Relaxed structures from a DFT study of InMe3 adsorbed on β-Si3N4(0001) with 6.0 F and 6.0 NH per nm²

They can include metastable forms and reference structures, such as a clean host or a free molecule. Learned potentials proposed many of the starting structures, and made any amorphous part.

A slab (C3F9H36InN60Si45), relaxed in r2SCAN+rVV10 with the first 60 atoms held:
154
Lattice="13.1581 0 0 -6.5791 11.3953 0 0 0 29" pbc="T T F"
H 10.907 0.976 5
H 6.859 1.361 5
H 1.971 1.461 5
H 4.328 4.775 5
H 0.28 5.159 5
H 8.55 5.26 5
H -2.251 8.573 5
H 6.859 8.957 5
H 1.971 9.058 5
H 4.546 1.866 5.36
H -0.657 2.727 5.36
H 9.268 3.005 5.359
H -2.033 5.664 5.36
H 5.922 6.525 5.36
H 2.689 6.803 5.359
H 4.546 9.463 5.36
H -0.657 10.323 5.36
H -3.89 10.602 5.359
N 8.772 0 6.197
Si 10.487 0.212 6.197
Si 7.731 1.379 6.197
Si 1.52 2.207 6.197
N -0.203 2.392 6.197
N 4.609 2.426 6.197
N 8.752 2.779 6.197
N 2.193 3.798 6.197
Si 3.908 4.011 6.197
Si 1.152 5.177 6.197
Si 8.099 6.006 6.197
N -1.97 6.225 6.197
N 6.376 6.191 6.197
N 2.173 6.577 6.197
N -4.386 7.597 6.197
Si -2.672 7.809 6.197
Si 7.731 8.975 6.197
Si 1.52 9.804 6.197
N -0.203 9.989 6.197
N 4.609 10.023 6.197
N -4.406 10.375 6.197
N 4.386 0 7.649
N 10.985 1.02 7.649
N 1.97 1.372 7.649
N 6.782 1.406 7.649
Si 5.059 1.591 7.649
Si -1.152 2.42 7.649
Si 9.251 3.586 7.649
N -2.193 3.799 7.649
N 4.406 4.818 7.649
N 0.203 5.205 7.649
N 8.549 5.171 7.649
Si -1.52 5.389 7.649
Si 5.427 6.218 7.649
Si 2.672 7.384 7.649
N 4.386 7.597 7.649
N -2.173 8.617 7.649
N 1.97 8.969 7.649
N 6.782 9.003 7.649
Si 5.059 9.188 7.649
Si -1.152 10.017 7.649
Si -3.908 11.183 7.649
N 8.771 0 9.103
Si 10.487 0.201 9.092
Si 7.738 1.385 9.093
Si 1.509 2.211 9.088
N -0.218 2.386 9.103
N 4.62 2.414 9.107
N 8.755 2.794 9.103
N 2.193 3.798 9.104
Si 3.91 4 9.093
Si 1.161 5.185 9.092
Si 8.089 6.011 9.092
N -1.957 6.215 9.103
N 6.36 6.186 9.104
N 2.177 6.593 9.105
N -4.386 7.598 9.104
Si -2.669 7.8 9.093
Si 7.739 8.983 9.093
Si 1.509 9.807 9.094
N -0.219 9.984 9.106
N 4.621 10.012 9.105
N -4.403 10.392 9.104
N 10.949 1.027 10.535
N 1.992 1.395 10.532
N 6.794 1.374 10.538
N 4.369 4.827 10.537
N 0.216 5.171 10.537
N 8.573 5.197 10.535
N -2.205 8.622 10.538
N 1.993 8.997 10.539
N 6.795 8.975 10.538
Si 5.078 1.588 10.575
Si -1.168 2.406 10.564
Si 9.245 3.604 10.567
Si -1.501 5.386 10.568
Si 5.416 6.205 10.572
Si 2.665 7.403 10.572
Si 5.078 9.188 10.573
Si -1.16 10.001 10.576
Si -3.912 11.194 10.572
N -2.193 3.799 10.664
N 4.387 7.598 10.673
N -2.193 11.394 10.675
N -0.147 2.36 11.94
N 8.697 2.745 11.941
N 6.438 6.15 11.945
N -1.968 6.29 11.943
N 2.11 6.545 11.948
N 4.615 10.099 11.947
Si 10.465 0.231 11.983
Si 7.733 1.355 11.981
Si 1.536 2.234 11.955
N 4.609 2.497 11.95
Si 3.889 4.028 11.984
Si 1.148 5.155 11.983
Si 8.124 6.014 11.981
Si -2.692 7.818 11.98
Si 7.729 8.945 11.983
Si 1.544 9.817 11.986
N -0.142 9.955 11.953
N -4.46 10.335 11.951
N 8.774 0.002 12.134
N 2.193 3.801 12.133
N -4.385 7.593 12.132
H 4.687 1.992 12.826
H -0.609 2.61 12.805
H 9.126 3.038 12.81
H -1.938 5.769 12.811
H 5.973 6.396 12.811
H 2.542 6.835 12.817
H 4.65 9.58 12.816
H -0.605 10.21 12.821
H -3.936 10.541 12.795
F 2.015 1.393 13.239
F 10.931 1.075 13.253
F 6.784 1.358 13.258
F 4.347 4.87 13.256
F 0.19 5.123 13.257
F 8.624 5.193 13.253
F -2.23 8.647 13.256
F 6.764 8.915 13.251
F 2.05 8.996 13.254
H -2.166 11.39 13.852
C -2.185 11.384 14.948
H 0.084 0.011 15.096
H 5.289 0.509 15.29
H -2.138 10.343 15.27
In 2.568 0.978 15.631
H 1.766 3.598 15.603
H 3.537 3.561 15.634
H -5.595 10.122 15.912
C -5.807 11.191 15.918
C 2.635 3.106 16.044
H 0.268 0.05 16.851
H 2.615 3.297 17.119

A slab (C3F9H36InN60Si45), relaxed in r2SCAN+rVV10 with the first 60 atoms held:
154
Lattice="13.1581 0 0 -6.5791 11.3953 0 0 0 29" pbc="T T F"
H 10.907 0.976 5
H 6.859 1.361 5
H 1.971 1.461 5
H 4.328 4.775 5
H 0.28 5.159 5
H 8.55 5.26 5
H -2.251 8.573 5
H 6.859 8.957 5
H 1.971 9.058 5
H 4.546 1.866 5.36
H -0.657 2.727 5.36
H 9.268 3.005 5.359
H -2.033 5.664 5.36
H 5.922 6.525 5.36
H 2.689 6.803 5.359
H 4.546 9.463 5.36
H -0.657 10.323 5.36
H -3.89 10.602 5.359
N 8.772 0 6.197
Si 10.487 0.212 6.197
Si 7.731 1.379 6.197
Si 1.52 2.207 6.197
N -0.203 2.392 6.197
N 4.609 2.426 6.197
N 8.752 2.779 6.197
N 2.193 3.798 6.197
Si 3.908 4.011 6.197
Si 1.152 5.177 6.197
Si 8.099 6.006 6.197
N -1.97 6.225 6.197
N 6.376 6.191 6.197
N 2.173 6.577 6.197
N -4.386 7.597 6.197
Si -2.672 7.809 6.197
Si 7.731 8.975 6.197
Si 1.52 9.804 6.197
N -0.203 9.989 6.197
N 4.609 10.023 6.197
N -4.406 10.375 6.197
N 4.386 0 7.649
N 10.985 1.02 7.649
N 1.97 1.372 7.649
N 6.782 1.406 7.649
Si 5.059 1.591 7.649
Si -1.152 2.42 7.649
Si 9.251 3.586 7.649
N -2.193 3.799 7.649
N 4.406 4.818 7.649
N 0.203 5.205 7.649
N 8.549 5.171 7.649
Si -1.52 5.389 7.649
Si 5.427 6.218 7.649
Si 2.672 7.384 7.649
N 4.386 7.597 7.649
N -2.173 8.617 7.649
N 1.97 8.969 7.649
N 6.782 9.003 7.649
Si 5.059 9.188 7.649
Si -1.152 10.017 7.649
Si -3.908 11.183 7.649
N 8.772 0 9.104
Si 10.489 0.202 9.093
Si 7.738 1.386 9.092
Si 1.51 2.211 9.093
N -0.218 2.387 9.104
N 4.62 2.416 9.104
N 8.754 2.796 9.104
N 2.193 3.798 9.104
Si 3.909 4 9.093
Si 1.159 5.184 9.093
Si 8.087 6.009 9.091
N -1.958 6.214 9.105
N 6.36 6.185 9.105
N 2.177 6.592 9.104
N -4.386 7.597 9.114
Si -2.669 7.798 9.091
Si 7.739 8.984 9.091
Si 1.51 9.807 9.092
N -0.219 9.982 9.104
N 4.623 10.013 9.104
N -4.403 10.392 9.105
N 10.95 1.03 10.535
N 1.993 1.398 10.537
N 6.791 1.371 10.535
N 4.371 4.826 10.537
N 0.214 5.171 10.537
N 8.578 5.202 10.534
N -2.215 8.627 10.534
N 1.996 8.994 10.535
N 6.795 8.962 10.534
Si 5.075 1.589 10.572
Si -1.161 2.407 10.572
Si 9.245 3.602 10.57
Si -1.502 5.387 10.572
Si 5.416 6.204 10.573
Si 2.665 7.399 10.571
Si 5.075 9.185 10.571
Si -1.163 10.004 10.571
Si -3.915 11.2 10.573
N 4.385 0 10.673
N -2.193 3.799 10.673
N 4.386 7.596 10.673
N -0.141 2.354 11.946
N 4.611 2.499 11.946
N 8.688 2.74 11.942
N 6.44 6.154 11.946
N -1.97 6.299 11.946
N 2.109 6.542 11.946
N -0.139 9.953 11.942
N 4.608 10.098 11.942
N -4.47 10.338 11.946
Si 10.464 0.232 11.98
Si 7.725 1.349 11.98
Si 1.546 2.218 11.983
Si 3.885 4.029 11.983
Si 1.147 5.149 11.983
Si 8.123 6.008 11.98
Si -2.686 7.829 11.98
Si 7.721 8.953 11.981
Si 1.548 9.814 11.98
N 8.772 0 12.132
N 2.193 3.798 12.133
N -4.386 7.597 12.2
H 4.633 1.975 12.812
H -0.606 2.598 12.812
H 9.133 3.019 12.808
H -1.933 5.79 12.822
H 5.98 6.377 12.822
H 2.552 6.823 12.812
H 4.627 9.573 12.808
H -0.602 10.198 12.808
H -4.047 10.624 12.822
F 8.631 5.161 13.23
F -2.206 8.693 13.229
F 6.733 8.936 13.23
F 10.924 1.073 13.253
F 6.766 1.327 13.252
F 2.047 1.395 13.252
F 4.348 4.873 13.252
F 0.185 5.127 13.252
F 2.046 8.995 13.253
H 6.792 5.678 15.045
H -1.732 6.839 15.039
H -5.053 10.272 15.039
H -2.753 5.376 15.111
H 6.036 7.294 15.118
H -3.276 10.118 15.115
In -4.384 7.596 15.381
C -2.588 6.372 15.525
C 6.817 6.653 15.531
C -4.221 9.763 15.527
H -2.335 6.249 16.582
H 6.586 6.496 16.588
H -4.245 10.043 16.584

A slab (C3F9H36InN60Si45), relaxed in r2SCAN+rVV10 with the first 60 atoms held:
154
Lattice="13.1581 0 0 -6.5791 11.3953 0 0 0 29" pbc="T T F"
H 10.907 0.976 5
H 6.859 1.361 5
H 1.971 1.461 5
H 4.328 4.775 5
H 0.28 5.159 5
H 8.55 5.26 5
H -2.251 8.573 5
H 6.859 8.957 5
H 1.971 9.058 5
H 4.546 1.866 5.36
H -0.657 2.727 5.36
H 9.268 3.005 5.359
H -2.033 5.664 5.36
H 5.922 6.525 5.36
H 2.689 6.803 5.359
H 4.546 9.463 5.36
H -0.657 10.323 5.36
H -3.89 10.602 5.359
N 8.772 0 6.197
Si 10.487 0.212 6.197
Si 7.731 1.379 6.197
Si 1.52 2.207 6.197
N -0.203 2.392 6.197
N 4.609 2.426 6.197
N 8.752 2.779 6.197
N 2.193 3.798 6.197
Si 3.908 4.011 6.197
Si 1.152 5.177 6.197
Si 8.099 6.006 6.197
N -1.97 6.225 6.197
N 6.376 6.191 6.197
N 2.173 6.577 6.197
N -4.386 7.597 6.197
Si -2.672 7.809 6.197
Si 7.731 8.975 6.197
Si 1.52 9.804 6.197
N -0.203 9.989 6.197
N 4.609 10.023 6.197
N -4.406 10.375 6.197
N 4.386 0 7.649
N 10.985 1.02 7.649
N 1.97 1.372 7.649
N 6.782 1.406 7.649
Si 5.059 1.591 7.649
Si -1.152 2.42 7.649
Si 9.251 3.586 7.649
N -2.193 3.799 7.649
N 4.406 4.818 7.649
N 0.203 5.205 7.649
N 8.549 5.171 7.649
Si -1.52 5.389 7.649
Si 5.427 6.218 7.649
Si 2.672 7.384 7.649
N 4.386 7.597 7.649
N -2.173 8.617 7.649
N 1.97 8.969 7.649
N 6.782 9.003 7.649
Si 5.059 9.188 7.649
Si -1.152 10.017 7.649
Si -3.908 11.183 7.649
N 8.772 0.001 9.104
Si 10.488 0.203 9.093
Si 7.738 1.386 9.093
Si 1.51 2.21 9.093
N -0.219 2.387 9.105
N 4.62 2.415 9.105
N 8.755 2.795 9.105
N 2.192 3.798 9.104
Si 3.909 4 9.093
Si 1.159 5.184 9.092
Si 8.088 6.009 9.093
N -1.958 6.214 9.105
N 6.36 6.185 9.104
N 2.176 6.592 9.104
N -4.386 7.596 9.105
Si -2.67 7.798 9.087
Si 7.738 8.983 9.092
Si 1.51 9.808 9.092
N -0.219 9.984 9.104
N 4.621 10.014 9.104
N -4.402 10.391 9.106
N 10.949 1.03 10.536
N 1.995 1.398 10.537
N 6.792 1.372 10.536
N 4.369 4.827 10.536
N 0.213 5.171 10.537
N 8.574 5.198 10.538
N -2.209 8.627 10.528
N 1.993 8.995 10.534
N 6.791 8.964 10.534
Si 5.076 1.59 10.572
Si -1.162 2.406 10.572
Si 9.244 3.602 10.572
Si -1.501 5.387 10.572
Si 5.414 6.205 10.57
Si 2.663 7.4 10.571
Si 5.074 9.186 10.57
Si -1.159 10.006 10.573
Si -3.916 11.198 10.575
N 4.386 -0.001 10.678
N -2.193 3.8 10.674
N 4.384 7.598 10.672
N -0.141 2.354 11.946
N 4.611 2.502 11.946
N 8.687 2.745 11.946
N 6.434 6.151 11.945
N -1.966 6.302 11.948
N 2.107 6.542 11.945
N -0.137 9.951 11.948
N 4.612 10.099 11.944
N -4.479 10.34 11.949
Si 10.465 0.233 11.982
Si 7.727 1.352 11.982
Si 1.546 2.219 11.982
Si 3.885 4.03 11.982
Si 1.147 5.149 11.982
Si 8.119 6.012 11.983
Si -2.706 7.819 11.954
Si 7.718 8.948 11.982
Si 1.551 9.815 11.981
N 8.773 0.002 12.134
N 2.192 3.799 12.133
N 8.768 7.596 12.139
H 4.639 1.98 12.814
H -0.607 2.588 12.814
H 9.129 3.027 12.813
H -1.955 5.784 12.82
H 5.967 6.388 12.812
H 2.544 6.829 12.812
H 4.636 9.577 12.811
H -0.579 10.248 12.811
H -4.086 10.651 12.83
F 6.762 1.33 13.25
F -2.232 8.704 13.214
F 6.748 8.91 13.245
F 2.069 8.988 13.241
F 10.925 1.076 13.253
F 2.049 1.398 13.253
F 4.344 4.873 13.254
F 0.187 5.128 13.254
F 8.616 5.194 13.256
H -3.073 6.246 15.203
H 0.417 9.391 15.183
H -4.019 10.882 15.248
H -0.51 10.91 15.156
H -1.291 6.274 15.258
H -4.922 9.351 15.289
C -2.203 6.644 15.73
In -2.235 8.816 15.692
C -4.11 9.915 15.749
C -0.382 9.953 15.668
H -2.232 6.256 16.75
H -0.057 10.178 16.686
H -4.396 10.118 16.783

A slab (C3F9H36InN60Si45), relaxed in r2SCAN+rVV10 with the first 60 atoms held:
154
Lattice="13.1581 0 0 -6.5791 11.3953 0 0 0 29" pbc="T T F"
H 10.907 0.976 5
H 6.859 1.361 5
H 1.971 1.461 5
H 4.328 4.775 5
H 0.28 5.159 5
H 8.55 5.26 5
H -2.251 8.573 5
H 6.859 8.957 5
H 1.971 9.058 5
H 4.546 1.866 5.36
H -0.657 2.727 5.36
H 9.268 3.005 5.359
H -2.033 5.664 5.36
H 5.922 6.525 5.36
H 2.689 6.803 5.359
H 4.546 9.463 5.36
H -0.657 10.323 5.36
H -3.89 10.602 5.359
N 8.772 0 6.197
Si 10.487 0.212 6.197
Si 7.731 1.379 6.197
Si 1.52 2.207 6.197
N -0.203 2.392 6.197
N 4.609 2.426 6.197
N 8.752 2.779 6.197
N 2.193 3.798 6.197
Si 3.908 4.011 6.197
Si 1.152 5.177 6.197
Si 8.099 6.006 6.197
N -1.97 6.225 6.197
N 6.376 6.191 6.197
N 2.173 6.577 6.197
N -4.386 7.597 6.197
Si -2.672 7.809 6.197
Si 7.731 8.975 6.197
Si 1.52 9.804 6.197
N -0.203 9.989 6.197
N 4.609 10.023 6.197
N -4.406 10.375 6.197
N 4.386 0 7.649
N 10.985 1.02 7.649
N 1.97 1.372 7.649
N 6.782 1.406 7.649
Si 5.059 1.591 7.649
Si -1.152 2.42 7.649
Si 9.251 3.586 7.649
N -2.193 3.799 7.649
N 4.406 4.818 7.649
N 0.203 5.205 7.649
N 8.549 5.171 7.649
Si -1.52 5.389 7.649
Si 5.427 6.218 7.649
Si 2.672 7.384 7.649
N 4.386 7.597 7.649
N -2.173 8.617 7.649
N 1.97 8.969 7.649
N 6.782 9.003 7.649
Si 5.059 9.188 7.649
Si -1.152 10.017 7.649
Si -3.908 11.183 7.649
N 8.772 0.001 9.103
Si 10.488 0.203 9.093
Si 7.739 1.387 9.094
Si 1.509 2.21 9.093
N -0.219 2.388 9.107
N 4.621 2.415 9.105
N 8.756 2.795 9.105
N 2.192 3.799 9.104
Si 3.91 3.999 9.092
Si 1.16 5.184 9.088
Si 8.089 6.008 9.093
N -1.957 6.214 9.104
N 6.361 6.184 9.103
N 2.175 6.592 9.103
N -4.386 7.596 9.104
Si -2.669 7.798 9.093
Si 7.739 8.982 9.092
Si 1.509 9.809 9.092
N -0.219 9.984 9.105
N 4.621 10.013 9.103
N -4.403 10.391 9.104
N 10.95 1.026 10.538
N 1.995 1.4 10.537
N 6.795 1.373 10.539
N 4.37 4.824 10.537
N 0.212 5.174 10.533
N 8.569 5.196 10.538
N -2.204 8.62 10.538
N 1.994 8.996 10.535
N 6.793 8.969 10.535
Si 5.079 1.587 10.572
Si -1.164 2.405 10.575
Si 9.241 3.601 10.576
Si -1.508 5.388 10.572
Si 5.414 6.204 10.567
Si 2.667 7.405 10.564
Si 5.077 9.184 10.567
Si -1.161 10.001 10.573
Si -3.914 11.199 10.571
N 10.964 3.799 10.674
N 4.386 7.596 10.664
N -2.192 11.394 10.673
N 4.613 2.497 11.948
N 6.43 6.156 11.943
N 2.117 6.544 11.939
N -0.141 9.946 11.947
N 4.607 10.087 11.94
N -4.472 10.342 11.945
Si 10.465 0.221 11.981
Si 7.73 1.351 11.986
Si 1.544 2.215 11.984
N -0.142 2.357 11.95
N 8.692 2.742 11.953
Si 3.89 4.025 11.983
Si 1.166 5.15 11.956
Si 8.116 6.019 11.98
N -1.978 6.292 11.951
Si -2.697 7.826 11.983
Si 7.725 8.949 11.981
Si 1.546 9.813 11.983
N 2.194 3.797 12.133
N 8.768 7.598 12.132
N 2.193 11.393 12.134
H 4.648 1.978 12.817
H -0.62 2.541 12.826
H 9.145 3.015 12.82
H -2.062 5.734 12.794
H 5.965 6.391 12.811
H 2.565 6.819 12.805
H 4.647 9.57 12.81
H -0.608 10.174 12.817
H -4.027 10.621 12.811
F 0.199 5.156 13.24
F 10.942 1.042 13.258
F 6.766 1.323 13.254
F 2.043 1.397 13.256
F 4.342 4.871 13.257
F 8.603 5.205 13.257
F -2.242 8.677 13.251
F 6.765 8.927 13.253
F 2.045 8.989 13.253
H 10.941 3.774 13.845
C 10.945 3.788 14.941
H 0.002 7.522 15.151
H 10.954 2.751 15.278
H 10.019 4.262 15.265
H 1.334 2.777 15.603
H 2.231 4.305 15.65
In -0.45 4.882 15.629
H -1.621 7.378 15.837
C -0.594 7.026 15.922
C 1.366 3.771 16.049
H -0.198 7.324 16.893
H 1.513 3.658 17.125

The free adsorbate (C3H9In), relaxed in r2SCAN+rVV10:
13
C3H9In
In 0.006 -0.009 0.006
C 1.813 -0.989 -0.685
H 1.906 -0.85 -1.764
H 1.791 -2.06 -0.484
H 2.696 -0.555 -0.218
C 0.015 2.122 0.41
H 0.794 2.634 -0.155
H 0.21 2.283 1.473
H -0.95 2.572 0.178
C -1.823 -1.142 0.283
H -2.432 -1.066 -0.62
H -1.617 -2.197 0.463
H -2.409 -0.744 1.112
